Relaxed surfaces of FeNi2MnB4 (Pmm2)

Miller indices refer to the conventional cell with roughly a = 3.0 Å, b = 2.9 Å, c = 7.5 Å. A slab's termination, or an adsorbate's site, needn't be the most stable one. Unless it was free, the lattice is the bulk crystal's, which may come from another functional.

A (001) slab (8 B, 2 Fe, 2 Mn and 4 Ni atoms, net moment 9 μB), relaxed in r2SCAN with the first 8 atoms held:
16
Lattice="2.95 0 0 0 2.9402 0 0 0 27.7105" pbc="T T F"
Fe 0 0 10.939
B 1.475 1.47 11.52
B 1.475 0 12.531
Ni 0 1.47 13.103
Ni 1.475 0 14.607
B 0 1.47 15.189
B 0 0 16.208
Mn 1.475 1.47 16.796
Ni 1.475 0 7.261
B 0 1.47 7.668
B 0 0 8.709
Mn 1.475 1.47 9.342
Fe 0 0 18.393
B 1.475 1.47 19.011
B 1.475 0 20.047
Ni 0 1.47 20.45

A (111) slab (24 B, 6 Fe, 6 Mn and 12 Ni atoms, net moment 27.2 μB), relaxed in r2SCAN with the first 16 atoms held:
48
Lattice="4.165 0 0 -2.0894 7.7521 0 0 0 25.0561" pbc="T T F"
B 1.045 0.202 11.167
B 0 4.025 11.152
Ni 3.127 0.754 11.321
Mn 2.082 4.59 11.31
Ni 1.045 2.203 11.725
Fe 0 6.142 11.742
B 3.127 2.763 11.881
B 2.082 6.701 11.898
B 2.089 3.465 13.158
B 1.045 7.395 13.173
Ni 1.052 0.195 13.327
Mn 0.007 4.031 13.316
Ni 3.134 1.643 13.731
Fe 2.089 5.583 13.748
B 1.052 2.203 13.887
B 0.007 6.142 13.904
B 1.072 1.365 7.236
B -0.039 5.174 7.168
Mn 2.037 5.708 7.272
Ni 3.075 1.847 7.407
B -0.021 0.091 7.701
Ni 1.002 3.327 7.731
B 3.106 3.874 7.704
Fe -0.068 7.236 7.761
B 3.124 0.741 9.098
B 2.09 4.534 9.111
Mn -0.013 5.148 9.304
Ni 1.028 1.3 9.36
Fe 2.072 6.688 9.735
Ni 3.125 2.765 9.756
B 1.037 3.315 9.878
B -0.002 7.257 9.892
B 0.013 2.9 15.177
B -1.027 6.846 15.173
Mn 2.106 3.48 15.341
Ni 1.044 7.389 15.301
Ni 1.07 1.104 15.694
Fe 0.011 5.024 15.731
B 2.078 5.64 15.934
B 3.137 1.658 15.964
Ni -0.983 6.841 17.315
B 2.126 2.347 17.413
Mn 0.07 2.941 17.364
B 1.069 6.291 17.364
Fe 2.114 4.48 17.643
Ni 3.199 0.565 17.651
B 1.062 1.03 17.822
B 0.017 4.997 17.858

A (110) slab (20 B, 5 Fe, 5 Mn and 10 Ni atoms, net moment 22.9 μB), relaxed in r2SCAN with the first 16 atoms held:
40
Lattice="4.165 0 0 0 7.4671 0 0 0 23.6512" pbc="T T F"
B 2.089 4.178 10.264
Mn 0.007 4.766 10.264
Fe 2.089 6.376 10.264
B 0.007 6.957 10.264
B 3.134 0.501 11.305
Ni 1.052 1.073 11.305
Ni 3.134 2.577 11.305
B 1.052 3.158 11.305
B 0.014 4.178 12.346
Mn 2.096 4.766 12.346
Fe 0.014 6.376 12.346
B 2.096 6.957 12.346
B 1.059 0.501 13.387
Ni 3.141 1.073 13.387
Ni 1.059 2.577 13.387
B 3.141 3.158 13.387
B 3.157 0.569 7.214
B 1.04 3.063 7.204
Ni 1.008 1.083 7.271
Ni 3.088 2.561 7.263
B 4.15 4.203 8.004
B 2.07 6.931 8.015
Mn 2.043 4.768 8.146
Fe 4.128 6.386 8.209
B 1.055 0.472 9.198
B 3.131 3.18 9.191
Ni 3.11 1.07 9.307
Ni 1.023 2.586 9.31
B 2.094 4.135 14.448
Mn 0.035 4.781 14.392
Fe 2.109 6.36 14.384
B 0.004 7.004 14.439
Ni 1.108 1.052 15.477
Ni 3.191 2.622 15.48
B 3.165 0.545 15.643
B 1.077 3.126 15.625
Fe 0.06 6.336 16.385
B 0.052 4.226 16.496
Mn 2.147 4.797 16.503
B 2.102 6.917 16.478

A (112) slab (24 B, 6 Fe, 6 Mn and 12 Ni atoms, net moment 27.2 μB), relaxed in r2SCAN with the first 18 atoms held:
48
Lattice="4.165 0 0 -0.0139 8.5501 0 0 0 24.7271" pbc="T T F"
B -0.007 7.09 10.312
B 0 3.649 10.777
Ni 1.045 1.743 10.907
Mn 2.082 4.162 11.064
B 3.127 2.251 11.19
B 3.12 7.466 11.714
Fe 0 5.569 11.848
Ni 1.038 7.966 11.993
B 2.082 6.076 12.131
B 2.089 2.635 12.596
Ni 3.134 0.729 12.725
Mn 0.007 3.148 12.882
B 1.052 1.237 13.009
B 1.045 6.451 13.533
Fe 2.089 4.554 13.667
Ni 3.127 6.951 13.812
B 0.007 5.061 13.95
B 0.014 1.62 14.415
B 4.149 5.701 7.192
Ni 1.002 3.906 7.442
Mn 2.056 6.219 7.408
B 3.116 4.383 7.519
B 3.205 0.923 8.12
Fe 4.126 7.561 8.254
B 2.069 8.166 8.326
Ni 1.029 1.379 8.4
Ni 3.145 2.766 8.913
B 2.099 4.66 8.972
B 1.039 3.216 9.342
Mn 4.136 5.195 9.318
B 1.042 8.479 9.84
Fe 2.075 6.596 10.041
Ni 3.12 0.434 10.191
Ni 1.058 8.268 14.535
Mn 2.1 2.125 14.712
B 3.135 0.22 14.889
Fe 0.035 3.526 15.392
B 3.139 5.501 15.377
B 2.078 4.067 15.744
Ni 1.041 5.935 15.806
Ni 3.163 7.335 16.323
B 2.109 0.559 16.457
Mn 0.045 1.156 16.544
B 1.01 7.768 16.606
Fe 2.09 2.557 17.198
B 1.046 4.338 17.207
Ni 3.157 4.83 17.267
B 4.15 3.031 17.518

A (110) slab (40 B, 10 Fe, 10 Mn and 20 Ni atoms, net moment 45.9 μB), relaxed in r2SCAN:
80
Lattice="4.165 0 0 0 14.9343 0 0 0 24.6924" pbc="T T F"
B 3.171 8.034 7.244
B 1.054 10.524 7.232
Ni 1.011 8.55 7.297
Ni 3.095 10.022 7.29
B 4.153 11.672 7.987
Mn 2.047 4.794 8.144
B 2.074 6.958 8.054
B 4.138 4.248 8.181
Mn 2.043 12.232 8.18
B 2.088 14.35 8.209
Fe 4.12 6.389 8.255
Fe 4.153 13.794 8.288
B 1.037 0.551 9.006
B 3.118 3.128 9.028
Ni 3.085 1.054 9.174
Ni 1.003 2.625 9.169
B 1.047 7.945 9.234
B 3.135 10.636 9.214
Ni 3.116 8.533 9.359
Ni 1.031 10.049 9.353
B 2.098 4.136 10.212
B 0.023 14.475 10.218
Mn 4.159 4.785 10.254
Fe 2.089 6.368 10.292
B 0.018 6.96 10.318
B 2.1 11.634 10.29
Mn 0.005 12.238 10.264
Fe 2.094 13.814 10.271
Ni 1.065 1.074 11.237
Ni 3.143 2.587 11.243
B 3.131 0.509 11.259
B 1.044 3.155 11.26
B 3.145 7.974 11.372
Ni 1.065 8.534 11.376
Ni 3.147 10.055 11.369
B 1.063 10.623 11.358
B 0.007 4.183 12.318
Mn 2.096 4.763 12.315
Fe 0.019 13.84 12.309
B 2.095 14.412 12.315
Fe 0.009 6.373 12.384
B 2.098 6.945 12.378
B 0.02 11.65 12.374
Mn 2.097 12.23 12.378
B 1.048 0.507 13.321
Ni 3.128 1.067 13.317
Ni 1.046 2.588 13.323
B 3.129 3.156 13.334
B 1.062 7.977 13.433
Ni 1.049 10.054 13.449
B 3.148 10.623 13.433
Ni 3.128 8.541 13.456
B 2.093 4.167 14.402
Mn 0.023 4.771 14.428
Fe 2.098 6.346 14.421
Mn 0.034 12.253 14.439
Fe 2.104 13.835 14.401
B 0.01 14.427 14.374
B 0.004 7.008 14.474
B 2.095 11.603 14.48
Ni 1.077 1.066 15.334
Ni 3.161 2.581 15.34
B 3.145 0.478 15.458
B 1.058 3.169 15.479
Ni 1.108 8.521 15.518
Ni 3.189 10.092 15.524
B 3.156 8.018 15.686
B 1.075 10.595 15.665
Fe 0.039 6.327 16.404
Fe 0.073 13.856 16.438
Mn 2.15 4.765 16.512
B 2.105 6.883 16.483
B 0.055 11.715 16.511
Mn 2.145 12.261 16.549
B 2.119 14.425 16.639
B 0.04 4.205 16.706
B 1.022 0.567 17.449
Ni 3.181 1.083 17.395
Ni 1.098 2.555 17.402
B 3.138 3.057 17.461
